Relaxed crystal structures

Sr3WO6 (P21/c), relaxed in r2SCAN+U:
{"group": "P2_1/n", "cell": {"a": 5.826, "b": 6.071, "c": 8.353, "beta": 89.98}, "sites": [["W", "2a", 0, 0, 0], ["Sr", "2d", 0, 0, 0.5], ["Sr", "4e", 0.514, 0.9485, 0.2455], ["O", "4e", 0.1023, 0.0468, 0.2172], ["O", "4e", 0.7308, 0.1733, 0.0449], ["O", "4e", 0.166, 0.2627, 0.9354]]}

Sr5W3O14 (P21/c), relaxed in r2SCAN+U:
{"group": "P2_1/n", "cell": {"a": 7.44, "b": 7.433, "c": 11.144, "beta": 90.12}, "sites": [["W", "2a", 0, 0, 0], ["W", "2c", 0, 0.5, 0], ["W", "2b", 0.5, 0, 0], ["Sr", "2d", 0, 0, 0.5], ["Sr", "4e", 0.2935, 0.781, 0.2535], ["Sr", "4e", 0.7052, 0.2277, 0.2587], ["O", "4e", 0.0054, 0.0001, 0.172], ["O", "4e", 0.0732, 0.2477, 0.9981], ["O", "4e", 0.247, 0.93, 0.9962], ["O", "4e", 0.1837, 0.5442, 0.1152], ["O", "4e", 0.1741, 0.5453, 0.8788], ["O", "4e", 0.5414, 0.8125, 0.1131], ["O", "4e", 0.5449, 0.8271, 0.8781]]}

SrWO4 (P21/c), relaxed in r2SCAN+U:
{"group": "P2_1/n", "cell": {"a": 12.63, "b": 6.987, "c": 7.255, "beta": 90.32}, "sites": [["Sr", "4e", 0.1498, 0.6675, 0.1525], ["Sr", "4e", 0.1369, 0.9427, 0.628], ["W", "4e", 0.0837, 0.1624, 0.0905], ["W", "4e", 0.0943, 0.4505, 0.6457], ["O", "4e", 0.09, 0.0261, 0.2997], ["O", "4e", 0.1887, 0.5861, 0.7764], ["O", "4e", 0.054, 0.6434, 0.4712], ["O", "4e", 0.2161, 0.2586, 0.0819], ["O", "4e", 0.0587, 0.2638, 0.8176], ["O", "4e", 0.1787, 0.3131, 0.5058], ["O", "4e", 0.0189, 0.3805, 0.175], ["O", "4e", 0.0833, 0.9251, 0.9508]]}

SrWO4 (Ia-3d), relaxed in r2SCAN+U:
{"group": "Ia-3d", "cell": {"a": 13.485}, "sites": [["Sr", "24c", 0.125, 0, 0.25], ["W", "24d", 0.375, 0, 0.25], ["O", "96h", 0.0426, 0.0662, 0.6707]]}

Sr3WO6 (Cmce), relaxed in r2SCAN+U:
{"group": "Cmce", "cell": {"a": 16.346, "b": 11.968, "c": 11.915}, "sites": [["Sr", "8d", 0.2238, 0, 0], ["Sr", "8f", 0, 0.2121, 0.2139], ["Sr", "16g", 0.1235, 0.2393, 0.4838], ["Sr", "16g", 0.1283, 0.026, 0.7304], ["W", "4a", 0, 0, 0], ["W", "4b", 0.5, 0, 0], ["W", "8e", 0.25, 0.2443, 0.25], ["O", "8d", 0.383, 0, 0], ["O", "8f", 0, 0.0675, 0.3516], ["O", "8f", 0, 0.1281, 0.8949], ["O", "8f", 0, 0.1457, 0.5667], ["O", "16g", 0.084, 0.0731, 0.0874], ["O", "16g", 0.1419, 0.2309, 0.6969], ["O", "16g", 0.2203, 0.1317, 0.354], ["O", "16g", 0.2203, 0.1409, 0.8627]]}

Sr3WO6 (C2/c), relaxed in r2SCAN+U:
{"group": "C2/c", "cell": {"a": 16.349, "b": 11.907, "c": 11.871, "beta": 90.43}, "sites": [["W", "4c", 0.75, 0.75, 0], ["W", "4d", 0.25, 0.75, 0], ["W", "4e", 0, 0.9989, 0.25], ["W", "4e", 0, 0.4854, 0.25], ["Sr", "8f", 0.9762, 0.7623, 0.0108], ["Sr", "8f", 0.7577, 0.9641, 0.2127], ["Sr", "8f", 0.8645, 0.9846, 0.4748], ["Sr", "8f", 0.6135, 0.9843, 0.4834], ["Sr", "8f", 0.8781, 0.7647, 0.7404], ["Sr", "8f", 0.6289, 0.7884, 0.7309], ["O", "8f", 0.1344, 0.7608, -0.0212], ["O", "8f", 0.7592, 0.8248, 0.3565], ["O", "8f", 0.7606, 0.8654, 0.8829], ["O", "8f", 0.7334, 0.8925, 0.5738], ["O", "8f", 0.8366, 0.8207, 0.0877], ["O", "8f", 0.6699, 0.8402, 0.077], ["O", "8f", 0.8975, 0.971, 0.6798], ["O", "8f", 0.616, 0.9986, 0.767], ["O", "8f", 0.9576, 0.8814, 0.3427], ["O", "8f", 0.5017, 0.8743, 0.3615], ["O", "8f", 0.9601, 0.8928, 0.863], ["O", "8f", 0.4907, 0.8975, 0.8693]]}

Sr3WO6 (I41/a), no spin, relaxed in r2SCAN+U:
{"group": "I4_1/a", "origin": 2, "cell": {"a": 11.872, "c": 16.254}, "sites": [["W", "8c", 0, 0, 0], ["W", "8d", 0, 0, 0.5], ["Sr", "4a", 0, 0.25, 0.125], ["Sr", "4b", 0, 0.25, 0.625], ["Sr", "8e", 0, 0.25, 0.3715], ["Sr", "16f", 0.2867, -0.0148, 0.1368], ["Sr", "16f", 0.2395, 0.2687, 0.0262], ["O", "16f", 0.095, 0.1327, -0.0102], ["O", "16f", 0.911, 0.0742, 0.0844], ["O", "16f", 0.0944, 0.9351, 0.0827], ["O", "16f", 0.1386, 0.0793, 0.4992], ["O", "16f", 0.9102, 0.1376, 0.4861], ["O", "16f", -0.0064, 0.0236, 0.6176]]}

Sr3WO6 (I41/a), relaxed in r2SCAN+U:
{"group": "I4_1/a", "origin": 2, "cell": {"a": 11.873, "c": 16.254}, "sites": [["W", "8c", 0, 0, 0], ["W", "8d", 0, 0, 0.5], ["Sr", "4a", 0, 0.25, 0.125], ["Sr", "4b", 0, 0.25, 0.625], ["Sr", "8e", 0, 0.25, 0.3715], ["Sr", "16f", 0.2867, 0.9851, 0.1368], ["Sr", "16f", 0.2396, 0.2686, 0.0262], ["O", "16f", 0.095, 0.1327, 0.9899], ["O", "16f", 0.911, 0.0742, 0.0843], ["O", "16f", 0.0942, 0.935, 0.0828], ["O", "16f", 0.1386, 0.0793, 0.4992], ["O", "16f", 0.9102, 0.1375, 0.4861], ["O", "16f", 0.9936, 0.0236, 0.6175]]}

Sr3WO6 (I41), no spin, relaxed in r2SCAN+U:
{"group": "I4_1", "cell": {"a": 8.416, "c": 16.239}, "sites": [["W", "4a", 0, 0, 0.7434], ["W", "4a", 0, 0, 0.2499], ["Sr", "4a", 0, 0, 0.9628], ["Sr", "4a", 0, 0, 0.5282], ["Sr", "8b", 0.749, 0.2174, 0.1307], ["Sr", "8b", 0.7362, 0.7869, 0.1259], ["O", "8b", 0.224, 0.5115, 0.9766], ["O", "8b", 0.993, 0.6561, 0.0785], ["O", "8b", 0.006, 0.3232, 0.9105], ["O", "8b", 0.7268, 0.0356, 0.005], ["O", "8b", 0.4659, 0.2256, 0.0006], ["O", "4a", 0, 0, 0.3682], ["O", "4a", 0, 0, 0.1333]]}

Sr3WO6 (P43), relaxed in r2SCAN+U:
{"group": "P4_3", "cell": {"a": 8.454, "c": 16.206}, "sites": [["Sr", "4a", 0.0003, 0.4673, 0.0005], ["Sr", "4a", 0.0009, 0.4929, 0.2563], ["Sr", "4a", 0.0333, 0.0454, 0], ["Sr", "4a", 0.1914, 0.2366, 0.4077], ["Sr", "4a", 0.2499, 0.7419, 0.1055], ["Sr", "4a", 0.4599, 0.4815, 0.2692], ["W", "4a", 0.2384, 0.7517, 0.8863], ["W", "4a", 0.2527, 0.7443, 0.381], ["O", "4a", 0.0266, 0.2712, 0.6596], ["O", "4a", 0.0274, 0.784, 0.3737], ["O", "4a", 0.0314, 0.2984, 0.1334], ["O", "4a", 0.0602, 0.7907, 0.8124], ["O", "4a", 0.0777, 0.757, 0.9768], ["O", "4a", 0.1889, 0.5307, 0.8792], ["O", "4a", 0.2062, 0.5186, 0.3704], ["O", "4a", 0.2351, 0.7324, 0.4982], ["O", "4a", 0.2418, 0.27, 0.0131], ["O", "4a", 0.2459, 0.3749, 0.5438], ["O", "4a", 0.2905, 0.4054, 0.7139], ["O", "4a", 0.31, 0.4717, 0.1376]]}

Sr3WO6 (P1), relaxed in r2SCAN+U:
{"group": "P1", "cell": {"a": 10.132, "b": 10.138, "c": 10.169, "alpha": 80.5, "beta": 71.24, "gamma": 60.36}, "sites": [["Sr", "1a", 0, 0, 0], ["Sr", "1a", 0.0074, 0.357, 0.1105], ["Sr", "1a", 0.1255, 0.2848, 0.731], ["Sr", "1a", 0.1657, 0.924, 0.6273], ["Sr", "1a", 0.2053, 0.6651, 0.4202], ["Sr", "1a", 0.2745, 0.9667, 0.2146], ["Sr", "1a", 0.3042, 0.638, 0.0648], ["Sr", "1a", 0.3847, 0.2977, 0.9383], ["Sr", "1a", 0.4739, 0.3402, 0.5676], ["Sr", "1a", 0.4964, 0.6445, 0.7196], ["Sr", "1a", 0.5695, 0.9558, 0.5064], ["Sr", "1a", 0.5918, 0.0298, 0.1547], ["Sr", "1a", 0.6173, 0.339, 0.1999], ["Sr", "1a", 0.6735, 0.6803, 0.9889], ["Sr", "1a", 0.7568, 0.9977, 0.7617], ["Sr", "1a", 0.8771, 0.2993, 0.4892], ["Sr", "1a", 0.8904, 0.6257, 0.613], ["Sr", "1a", 0.9203, 0.6932, 0.2315], ["W", "1a", 0.0736, 0.6492, 0.8583], ["W", "1a", 0.2405, 0.3139, 0.363], ["W", "1a", 0.4159, 0.9803, 0.8488], ["W", "1a", 0.5744, 0.6481, 0.3595], ["W", "1a", 0.7486, 0.3152, 0.8502], ["W", "1a", 0.915, 0.9954, 0.3516], ["O", "1a", 0.0191, 0.7573, 0.6939], ["O", "1a", 0.0294, 0.4383, 0.3479], ["O", "1a", 0.0814, 0.9456, 0.4302], ["O", "1a", 0.0918, 0.8388, 0.2082], ["O", "1a", 0.1273, 0.5406, 0.0306], ["O", "1a", 0.1779, 0.1808, 0.4881], ["O", "1a", 0.1872, 0.4336, 0.5249], ["O", "1a", 0.1912, 0.7562, 0.854], ["O", "1a", 0.2232, 0.1479, 0.9404], ["O", "1a", 0.2627, 0.4836, 0.7665], ["O", "1a", 0.2956, 0.2078, 0.1973], ["O", "1a", 0.3124, 0.4564, 0.2523], ["O", "1a", 0.3434, 0.9576, 0.7092], ["O", "1a", 0.3711, 0.8417, 0.9723], ["O", "1a", 0.3929, 0.6793, 0.517], ["O", "1a", 0.4535, 0.6634, 0.2375], ["O", "1a", 0.4589, 0.1989, 0.3753], ["O", "1a", 0.4697, 0.1289, 0.7269], ["O", "1a", 0.5126, 0.8618, 0.3208], ["O", "1a", 0.5308, 0.9863, 0.9638], ["O", "1a", 0.5838, 0.5044, 0.9379], ["O", "1a", 0.6224, 0.337, 0.7328], ["O", "1a", 0.6274, 0.8151, 0.7494], ["O", "1a", 0.6437, 0.4342, 0.3899], ["O", "1a", 0.6473, 0.2061, 0.9809], ["O", "1a", 0.679, 0.657, 0.4827], ["O", "1a", 0.7563, 0.1129, 0.5], ["O", "1a", 0.7583, 0.5909, 0.2002], ["O", "1a", 0.7912, 0.0298, 0.2311], ["O", "1a", 0.8458, 0.4117, 0.7077], ["O", "1a", 0.8599, 0.2954, 0.9789], ["O", "1a", 0.8847, 0.8115, 0.9794], ["O", "1a", 0.8844, 0.8221, 0.438], ["O", "1a", 0.9205, 0.1199, 0.7712], ["O", "1a", 0.9586, 0.544, 0.8614], ["O", "1a", 0.9657, 0.15, 0.2511]]}
